Relaxed crystal structures

Ta5Rh (C2/m), relaxed in r2SCAN:
{"group": "C2/m", "cell": {"a": 10.27, "b": 3.301, "c": 6.435, "beta": 108.91}, "sites": [["Ta", "2a", 0, 0, 0], ["Ta", "4i", 0.3351, 0, 0.1692], ["Ta", "4i", 0.3347, 0, 0.6658], ["Rh", "2c", 0, 0, 0.5]]}
